Relaxed surfaces of Pd3Te8 (R-3)

Miller indices refer to the conventional cell with roughly a = 9.5 Å, c = 10.8 Å. A slab's termination, or an adsorbate's site, needn't be the most stable one. Unless it was free, the lattice is the bulk crystal's, which may come from another functional.

A (10-10) slab with C added as an adsorbate (1 C, 24 Pd and 64 Te atoms), relaxed in RPBE with the first 46 atoms held:
89
Lattice="9.6399 0 0 0 21.8801 0 0 0 25.4113" pbc="T T F"
Te 6.358 19.958 6.04
Te 3.694 10.159 6.424
Te 3.788 21.557 6.385
Te 5.827 8.282 6.543
Te 3.477 18.085 6.904
Te 2.141 13.214 6.953
Te 2.489 2.451 7.079
Te 7.433 0.623 7.226
Te 0.144 19.511 7.241
Te 9.494 8.699 7.327
Te 7.173 11.668 7.281
Pd 4.665 12.445 7.334
Pd 5.036 1.745 7.448
Te 3.18 6.837 7.443
Te 0.322 5.949 7.488
Te 0.016 16.705 7.536
Pd 6.074 17.748 7.503
Pd 2.557 15.756 7.649
Te 6.259 4.115 7.768
Te 5.247 15.188 7.88
Pd 2.585 20.202 8.49
Pd 2.369 9.213 8.622
Pd 7.182 9.198 8.724
Pd 7.417 20.147 8.698
Te 8.134 13.671 9.079
Te 1.378 0.741 9.189
Te 8.376 2.956 9.206
Te 1.17 11.651 9.264
Te 7.168 17.655 9.978
Te 4.98 20.385 10.016
Te 2.503 4.379 10.103
Pd 0.02 5.503 10.141
Te 7.191 6.656 10.131
Te 4.777 9.491 10.088
Te 4.982 1.381 10.207
Te 4.733 12.359 10.167
Pd 9.585 16.534 10.227
Te 2.302 15.307 10.321
Te 1.35 19.155 10.728
Te 1.23 8.192 10.898
Te 8.394 10.196 10.897
Te 8.603 21.186 10.875
Pd 2.527 1.842 11.429
Pd 7.135 12.728 11.428
Pd 7.325 1.859 11.483
Pd 2.293 12.745 11.483
Te 6.068 4.383 12.026
Te 3.584 6.369 12.013
Te 5.771 15.251 12.097
Te 3.449 17.394 12.161
Te 2.522 21.165 12.598
Te 0.092 2.257 12.743
Te 2.327 10.208 12.71
Pd 4.889 19.946 12.691
Te 0.06 5.142 12.837
Te 7.237 7.919 12.795
Pd 4.783 9.089 12.775
Te 9.499 13.155 12.779
Te 9.456 16.051 12.891
Te 7.308 18.797 12.941
Te 3.743 2.855 13.646
Te 3.518 13.905 13.618
Te 5.951 11.747 13.654
Te 6.242 0.971 13.812
Pd 2.424 5.359 14.228
Pd 7.259 5.415 14.204
Pd 7.004 16.268 14.24
Pd 2.19 16.326 14.344
Te 9.24 21.342 15.027
Pd 2.279 20.761 15.285
Te 4.81 19.757 15.388
Te 4.568 8.707 15.47
Pd 8.286 18.837 15.5
Pd 0.152 2.155 15.584
Te 7.292 2.956 15.636
Te 4.846 5.924 15.56
Pd 9.441 12.846 15.611
Te 6.971 13.82 15.606
Te 4.604 16.957 15.685
Te 8.517 10.324 15.766
Te 1.272 18.456 15.929
Te 2.694 1.407 15.988
Te 1.637 7.835 16.018
C 0.855 9.777 16.102
Te 2.038 11.493 16.164
Te 8.597 6.301 16.43
Te 1.135 4.434 16.486
Te 0.89 15.105 16.495
Te 8.048 16.537 16.809

A (10-10) slab with C added as an adsorbate (1 C, 24 Pd and 64 Te atoms), relaxed in RPBE with the first 46 atoms held:
89
Lattice="9.6399 0 0 0 21.8801 0 0 0 25.4113" pbc="T T F"
Te 6.358 19.958 6.04
Te 3.694 10.159 6.424
Te 3.788 21.557 6.385
Te 5.827 8.282 6.543
Te 3.477 18.085 6.904
Te 2.141 13.214 6.953
Te 2.489 2.451 7.079
Te 7.433 0.623 7.226
Te 0.144 19.511 7.241
Te 9.494 8.699 7.327
Te 7.173 11.668 7.281
Pd 4.665 12.445 7.334
Pd 5.036 1.745 7.448
Te 3.18 6.837 7.443
Te 0.322 5.949 7.488
Te 0.016 16.705 7.536
Pd 6.074 17.748 7.503
Pd 2.557 15.756 7.649
Te 6.259 4.115 7.768
Te 5.247 15.188 7.88
Pd 2.585 20.202 8.49
Pd 2.369 9.213 8.622
Pd 7.182 9.198 8.724
Pd 7.417 20.147 8.698
Te 8.134 13.671 9.079
Te 1.378 0.741 9.189
Te 8.376 2.956 9.206
Te 1.17 11.651 9.264
Te 7.168 17.655 9.978
Te 4.98 20.385 10.016
Te 2.503 4.379 10.103
Pd 0.02 5.503 10.141
Te 7.191 6.656 10.131
Te 4.777 9.491 10.088
Te 4.982 1.381 10.207
Te 4.733 12.359 10.167
Pd 9.585 16.534 10.227
Te 2.302 15.307 10.321
Te 1.35 19.155 10.728
Te 1.23 8.192 10.898
Te 8.394 10.196 10.897
Te 8.603 21.186 10.875
Pd 2.527 1.842 11.429
Pd 7.135 12.728 11.428
Pd 7.325 1.859 11.483
Pd 2.293 12.745 11.483
Te 6.063 4.38 11.997
Te 3.625 6.391 11.987
Te 5.803 15.232 12.094
Te 3.452 17.38 12.152
Te 0.105 2.233 12.721
Te 9.505 13.218 12.727
Pd 4.853 19.969 12.691
Te 2.44 21.142 12.684
Te 0.072 5.11 12.817
Te 7.306 7.873 12.784
Pd 4.854 9.045 12.828
Te 2.396 10.14 12.795
Te 9.505 16.114 12.883
Te 7.303 18.895 12.972
Te 3.731 2.912 13.634
Te 3.594 13.887 13.615
Te 5.998 11.695 13.668
Te 6.188 0.99 13.796
Pd 2.44 5.423 14.24
Pd 7.303 5.357 14.176
Pd 7.072 16.32 14.201
Pd 2.287 16.294 14.355
C 1.363 9.795 14.767
Te 8.82 10.338 14.823
Pd 8.61 18.857 15.364
Te 4.817 19.815 15.361
Pd 0.176 2.069 15.543
Te 4.769 8.575 15.5
Pd 9.567 12.825 15.483
Pd 2.303 20.749 15.541
Te 7.301 2.875 15.632
Te 4.945 5.787 15.559
Te 7.084 13.847 15.598
Te 1.805 7.849 15.724
Te 4.726 16.996 15.681
Te 2.19 11.494 15.908
Te 2.734 1.441 16.011
Te 1.489 18.36 16.115
Te 9.394 21.3 16.22
Te 8.652 6.336 16.33
Te 1.11 4.403 16.432
Te 1 15.033 16.474
Te 8.179 16.571 16.701

A (10-10) slab with C added as an adsorbate (1 C, 24 Pd and 64 Te atoms), relaxed in RPBE with the first 46 atoms held:
89
Lattice="9.6399 0 0 0 21.8801 0 0 0 25.4113" pbc="T T F"
Te 6.358 19.958 6.04
Te 3.694 10.159 6.424
Te 3.788 21.557 6.385
Te 5.827 8.282 6.543
Te 3.477 18.085 6.904
Te 2.141 13.214 6.953
Te 2.489 2.451 7.079
Te 7.433 0.623 7.226
Te 0.144 19.511 7.241
Te 9.494 8.699 7.327
Te 7.173 11.668 7.281
Pd 4.665 12.445 7.334
Pd 5.036 1.745 7.448
Te 3.18 6.837 7.443
Te 0.322 5.949 7.488
Te 0.016 16.705 7.536
Pd 6.074 17.748 7.503
Pd 2.557 15.756 7.649
Te 6.259 4.115 7.768
Te 5.247 15.188 7.88
Pd 2.585 20.202 8.49
Pd 2.369 9.213 8.622
Pd 7.182 9.198 8.724
Pd 7.417 20.147 8.698
Te 8.134 13.671 9.079
Te 1.378 0.741 9.189
Te 8.376 2.956 9.206
Te 1.17 11.651 9.264
Te 7.168 17.655 9.978
Te 4.98 20.385 10.016
Te 2.503 4.379 10.103
Pd 0.02 5.503 10.141
Te 7.191 6.656 10.131
Te 4.777 9.491 10.088
Te 4.982 1.381 10.207
Te 4.733 12.359 10.167
Pd 9.585 16.534 10.227
Te 2.302 15.307 10.321
Te 1.35 19.155 10.728
Te 1.23 8.192 10.898
Te 8.394 10.196 10.897
Te 8.603 21.186 10.875
Pd 2.527 1.842 11.429
Pd 7.135 12.728 11.428
Pd 7.325 1.859 11.483
Pd 2.293 12.745 11.483
Te 6.018 4.381 12.021
Te 3.573 6.385 12.008
Te 5.833 15.242 12.059
Te 3.478 17.342 12.233
Te 2.428 21.128 12.623
Te 9.494 13.205 12.702
Pd 4.847 19.966 12.721
Te 0.074 2.227 12.752
Te 0.034 5.088 12.817
Te 7.268 7.899 12.784
Pd 4.817 9.085 12.768
Te 2.344 10.218 12.814
Te 9.533 16.067 12.895
Te 7.299 18.887 12.947
Te 3.601 13.834 13.603
Te 3.633 2.896 13.669
Te 6.133 11.625 13.732
Te 6.217 1.008 13.827
Pd 7.253 5.416 14.173
Pd 7.104 16.34 14.156
Pd 2.415 5.388 14.264
Pd 2.409 16.118 14.463
Pd 8.909 18.663 15.145
Te 8.238 10.467 15.173
Pd 2.154 20.377 15.339
Te 4.5 8.628 15.417
Te 4.815 19.809 15.404
Te 1.609 7.815 15.454
Pd 9.484 12.804 15.476
C 0.185 20.359 15.521
Te 7.207 3.027 15.643
Te 4.921 5.883 15.58
Pd 0.053 2.145 15.677
Te 7.151 14.035 15.73
Te 4.843 16.974 15.739
Te 2.526 1.207 15.891
Te 2.336 11.982 15.873
Te 8.639 6.338 16.349
Te 1.586 17.972 16.316
Te 8.58 21.699 16.395
Te 1.12 4.449 16.457
Te 1.468 14.608 16.563
Te 7.797 16.74 16.807

A (10-10) slab (24 Pd and 64 Te atoms), relaxed in RPBE with the first 46 atoms held:
88
Lattice="9.6399 0 0 0 21.8801 0 0 0 25.4113" pbc="T T F"
Te 6.358 19.958 6.04
Te 3.694 10.159 6.424
Te 3.788 21.557 6.385
Te 5.827 8.282 6.543
Te 3.477 18.085 6.904
Te 2.141 13.214 6.953
Te 2.489 2.451 7.079
Te 7.433 0.623 7.226
Te 0.144 19.511 7.241
Te 9.494 8.699 7.327
Te 7.173 11.668 7.281
Pd 4.665 12.445 7.334
Pd 5.036 1.745 7.448
Te 3.18 6.837 7.443
Te 0.322 5.949 7.488
Te 0.016 16.705 7.536
Pd 6.074 17.748 7.503
Pd 2.557 15.756 7.649
Te 6.259 4.115 7.768
Te 5.247 15.188 7.88
Pd 2.585 20.202 8.49
Pd 2.369 9.213 8.622
Pd 7.182 9.198 8.724
Pd 7.417 20.147 8.698
Te 8.134 13.671 9.079
Te 1.378 0.741 9.189
Te 8.376 2.956 9.206
Te 1.17 11.651 9.264
Te 7.168 17.655 9.978
Te 4.98 20.385 10.016
Te 2.503 4.379 10.103
Pd 0.02 5.503 10.141
Te 7.191 6.656 10.131
Te 4.777 9.491 10.088
Te 4.982 1.381 10.207
Te 4.733 12.359 10.167
Pd 9.585 16.534 10.227
Te 2.302 15.307 10.321
Te 1.35 19.155 10.728
Te 1.23 8.192 10.898
Te 8.394 10.196 10.897
Te 8.603 21.186 10.875
Pd 2.527 1.842 11.429
Pd 7.135 12.728 11.428
Pd 7.325 1.859 11.483
Pd 2.293 12.745 11.483
Te 6.064 4.391 12.015
Te 3.592 6.4 12.016
Te 5.869 15.28 12.038
Te 3.468 17.317 12.18
Te 2.523 21.159 12.589
Te 0.089 2.234 12.737
Te 9.48 13.207 12.704
Pd 4.884 19.94 12.687
Te 0.045 5.106 12.822
Te 7.275 7.924 12.785
Pd 4.804 9.083 12.772
Te 2.32 10.207 12.808
Te 9.481 16.086 12.894
Te 7.299 18.807 12.937
Te 3.651 2.943 13.643
Te 6.084 11.633 13.705
Te 3.437 13.849 13.723
Te 6.335 0.914 13.835
Pd 7.28 5.391 14.186
Pd 7.047 16.322 14.22
Pd 2.454 5.376 14.289
Pd 2.222 16.275 14.415
Te 9.219 21.287 15.026
Te 8.204 10.481 15.145
Pd 2.271 20.714 15.259
Te 4.501 8.635 15.427
Pd 8.361 18.749 15.434
Te 4.816 19.757 15.38
Te 1.635 7.749 15.467
Pd 9.428 12.853 15.465
Pd 0.161 2.144 15.573
Te 7.293 2.922 15.627
Te 4.969 5.891 15.589
Te 7.03 13.969 15.69
Te 4.668 16.953 15.662
Te 2.337 12.149 15.838
Te 2.686 1.376 15.954
Te 1.33 18.394 16
Te 8.632 6.306 16.37
Te 1.128 4.429 16.486
Te 1.028 14.926 16.525
Te 8.086 16.519 16.874

A (10-10) slab with CH3 added as an adsorbate (1 C, 3 H, 24 Pd and 64 Te atoms), relaxed in RPBE with the first 46 atoms held:
92
Lattice="9.6399 0 0 0 21.8801 0 0 0 25.4113" pbc="T T F"
Te 6.358 19.958 6.04
Te 3.694 10.159 6.424
Te 3.788 21.557 6.385
Te 5.827 8.282 6.543
Te 3.477 18.085 6.904
Te 2.141 13.214 6.953
Te 2.489 2.451 7.079
Te 7.433 0.623 7.226
Te 0.144 19.511 7.241
Te 9.494 8.699 7.327
Te 7.173 11.668 7.281
Pd 4.665 12.445 7.334
Pd 5.036 1.745 7.448
Te 3.18 6.837 7.443
Te 0.322 5.949 7.488
Te 0.016 16.705 7.536
Pd 6.074 17.748 7.503
Pd 2.557 15.756 7.649
Te 6.259 4.115 7.768
Te 5.247 15.188 7.88
Pd 2.585 20.202 8.49
Pd 2.369 9.213 8.622
Pd 7.182 9.198 8.724
Pd 7.417 20.147 8.698
Te 8.134 13.671 9.079
Te 1.378 0.741 9.189
Te 8.376 2.956 9.206
Te 1.17 11.651 9.264
Te 7.168 17.655 9.978
Te 4.98 20.385 10.016
Te 2.503 4.379 10.103
Pd 0.02 5.503 10.141
Te 7.191 6.656 10.131
Te 4.777 9.491 10.088
Te 4.982 1.381 10.207
Te 4.733 12.359 10.167
Pd 9.585 16.534 10.227
Te 2.302 15.307 10.321
Te 1.35 19.155 10.728
Te 1.23 8.192 10.898
Te 8.394 10.196 10.897
Te 8.603 21.186 10.875
Pd 2.527 1.842 11.429
Pd 7.135 12.728 11.428
Pd 7.325 1.859 11.483
Pd 2.293 12.745 11.483
Te 6.074 4.397 12.003
Te 3.568 6.413 11.985
Te 5.896 15.255 11.964
Te 3.457 17.343 12.191
Te 2.518 21.168 12.632
Te 0.091 2.229 12.73
Te 9.501 13.171 12.708
Te 0.038 5.11 12.809
Te 7.254 7.943 12.786
Pd 4.777 9.094 12.768
Te 2.298 10.212 12.807
Pd 4.894 19.938 12.755
Te 9.469 16.059 12.876
Te 7.281 18.767 12.853
Te 3.641 2.963 13.638
Te 6.098 11.681 13.737
Te 3.45 13.766 13.732
Te 6.228 0.95 13.87
Pd 7.266 5.438 14.169
Pd 7.044 16.225 14.194
Pd 2.443 5.412 14.26
Pd 2.144 16.346 14.369
Pd 1.073 21.468 14.833
Te 8.264 10.473 15.155
Te 4.463 8.692 15.426
Te 0.929 18.862 15.441
Te 1.576 7.766 15.454
Pd 9.479 12.865 15.479
Te 5.145 19.489 15.451
Pd 0.083 2.187 15.56
Te 7.249 3.067 15.642
Te 4.939 5.953 15.572
Te 7.042 13.876 15.627
Te 4.592 16.759 15.605
Pd 7.855 18.941 15.555
Te 2.381 12.099 15.803
Te 8.273 21.605 15.809
Te 2.644 1.464 15.953
Te 8.639 6.323 16.365
Te 1.183 4.419 16.46
Te 0.907 15.086 16.497
Te 8.024 16.523 16.852
C 1.465 18.981 17.569
H 2.495 19.345 17.627
H 1.373 17.984 18.01
H 0.773 19.685 18.039

A (10-10) slab with CH3 added as an adsorbate (1 C, 3 H, 24 Pd and 64 Te atoms), relaxed in RPBE with the first 46 atoms held:
92
Lattice="9.6399 0 0 0 21.8801 0 0 0 25.4113" pbc="T T F"
Te 6.358 19.958 6.04
Te 3.694 10.159 6.424
Te 3.788 21.557 6.385
Te 5.827 8.282 6.543
Te 3.477 18.085 6.904
Te 2.141 13.214 6.953
Te 2.489 2.451 7.079
Te 7.433 0.623 7.226
Te 0.144 19.511 7.241
Te 9.494 8.699 7.327
Te 7.173 11.668 7.281
Pd 4.665 12.445 7.334
Pd 5.036 1.745 7.448
Te 3.18 6.837 7.443
Te 0.322 5.949 7.488
Te 0.016 16.705 7.536
Pd 6.074 17.748 7.503
Pd 2.557 15.756 7.649
Te 6.259 4.115 7.768
Te 5.247 15.188 7.88
Pd 2.585 20.202 8.49
Pd 2.369 9.213 8.622
Pd 7.182 9.198 8.724
Pd 7.417 20.147 8.698
Te 8.134 13.671 9.079
Te 1.378 0.741 9.189
Te 8.376 2.956 9.206
Te 1.17 11.651 9.264
Te 7.168 17.655 9.978
Te 4.98 20.385 10.016
Te 2.503 4.379 10.103
Pd 0.02 5.503 10.141
Te 7.191 6.656 10.131
Te 4.777 9.491 10.088
Te 4.982 1.381 10.207
Te 4.733 12.359 10.167
Pd 9.585 16.534 10.227
Te 2.302 15.307 10.321
Te 1.35 19.155 10.728
Te 1.23 8.192 10.898
Te 8.394 10.196 10.897
Te 8.603 21.186 10.875
Pd 2.527 1.842 11.429
Pd 7.135 12.728 11.428
Pd 7.325 1.859 11.483
Pd 2.293 12.745 11.483
Te 6.077 4.386 12.004
Te 3.58 6.394 11.994
Te 5.745 15.179 12.072
Te 3.42 17.402 12.197
Te 2.5 21.161 12.647
Te 0.09 2.234 12.72
Te 2.337 10.198 12.72
Te 9.513 13.199 12.737
Te 0.047 5.117 12.81
Te 7.268 7.926 12.789
Pd 4.809 9.087 12.761
Pd 4.875 19.944 12.76
Te 9.436 16.083 12.867
Te 7.246 18.761 12.851
Te 3.654 2.942 13.638
Te 3.6 13.724 13.691
Te 6.141 11.666 13.763
Te 6.241 0.945 13.884
Pd 7.276 5.431 14.166
Pd 6.984 16.235 14.205
Pd 2.459 5.39 14.266
Pd 2.038 16.533 14.344
Pd 1.037 21.418 14.814
Te 8.365 10.554 15.223
Te 4.485 8.671 15.42
Pd 0.073 2.157 15.54
Te 1.581 7.728 15.481
Pd 7.858 18.999 15.521
Te 5.125 19.528 15.461
Te 7.251 3.076 15.641
Te 4.946 5.937 15.573
Pd 9.522 12.981 15.599
Te 7.054 13.901 15.639
Te 4.493 16.818 15.593
Te 0.9 18.892 15.55
Te 2.631 1.428 15.93
Te 2.268 11.829 15.93
Te 8.282 21.63 15.893
Te 8.666 6.308 16.366
Te 1.204 4.367 16.45
Te 0.837 15.322 16.498
Te 7.969 16.629 16.81
H 3.621 13.749 17.421
C 3.269 12.743 17.662
H 4.115 12.091 17.907
H 2.55 12.769 18.487

A (10-10) slab (24 Pd and 64 Te atoms), relaxed in RPBE with the first 46 atoms held:
88
Lattice="9.6399 0 0 0 21.8801 0 0 0 25.4113" pbc="T T F"
Te 6.358 19.958 6.04
Te 3.694 10.159 6.424
Te 3.788 21.557 6.385
Te 5.827 8.282 6.543
Te 3.477 18.085 6.904
Te 2.141 13.214 6.953
Te 2.489 2.451 7.079
Te 7.433 0.623 7.226
Te 0.144 19.511 7.241
Te 9.494 8.699 7.327
Te 7.173 11.668 7.281
Pd 4.665 12.445 7.334
Pd 5.036 1.745 7.448
Te 3.18 6.837 7.443
Te 0.322 5.949 7.488
Te 0.016 16.705 7.536
Pd 6.074 17.748 7.503
Pd 2.557 15.756 7.649
Te 6.259 4.115 7.768
Te 5.247 15.188 7.88
Pd 2.585 20.202 8.49
Pd 2.369 9.213 8.622
Pd 7.182 9.198 8.724
Pd 7.417 20.147 8.698
Te 8.134 13.671 9.079
Te 1.378 0.741 9.189
Te 8.376 2.956 9.206
Te 1.17 11.651 9.264
Te 7.168 17.655 9.978
Te 4.98 20.385 10.016
Te 2.503 4.379 10.103
Pd 0.02 5.503 10.141
Te 7.191 6.656 10.131
Te 4.777 9.491 10.088
Te 4.982 1.381 10.207
Te 4.733 12.359 10.167
Pd 9.585 16.534 10.227
Te 2.302 15.307 10.321
Te 1.35 19.155 10.728
Te 1.23 8.192 10.898
Te 8.394 10.196 10.897
Te 8.603 21.186 10.875
Pd 2.527 1.842 11.429
Pd 7.135 12.728 11.428
Pd 7.325 1.859 11.483
Pd 2.293 12.745 11.483
Te 6.057 4.375 12.027
Te 3.582 6.399 12.005
Te 5.881 15.282 11.968
Te 3.5 17.389 12.167
Te 0.09 2.25 12.692
Te 9.497 13.184 12.697
Te 2.47 21.095 12.7
Te 0.053 5.117 12.806
Te 7.27 7.93 12.787
Pd 4.8 9.089 12.768
Te 2.327 10.215 12.79
Te 7.303 18.807 12.796
Pd 4.904 19.949 12.77
Te 9.5 16.068 12.867
Te 3.648 2.895 13.647
Te 6.102 11.669 13.738
Te 3.447 13.877 13.71
Te 6.213 0.926 13.849
Pd 7.29 5.411 14.175
Pd 7.101 16.27 14.161
Pd 2.477 5.348 14.264
Pd 2.207 16.361 14.362
Pd 0.935 21.091 14.894
Te 8.256 10.5 15.143
Te 4.477 8.658 15.423
Pd 8.122 19.014 15.434
Pd 0.053 2.013 15.493
Te 1.601 7.667 15.522
Pd 9.485 12.879 15.462
Te 5.326 19.528 15.456
Te 7.252 3.035 15.638
Te 4.963 5.927 15.574
Te 7.076 13.944 15.627
Te 4.728 16.812 15.619
Te 2.569 1.168 15.839
Te 1.155 18.601 15.758
Te 2.404 12.22 15.856
Te 8.233 21.65 15.993
Te 1.197 4.235 16.385
Te 8.695 6.189 16.402
Te 1.043 15.019 16.474
Te 8.178 16.652 16.746
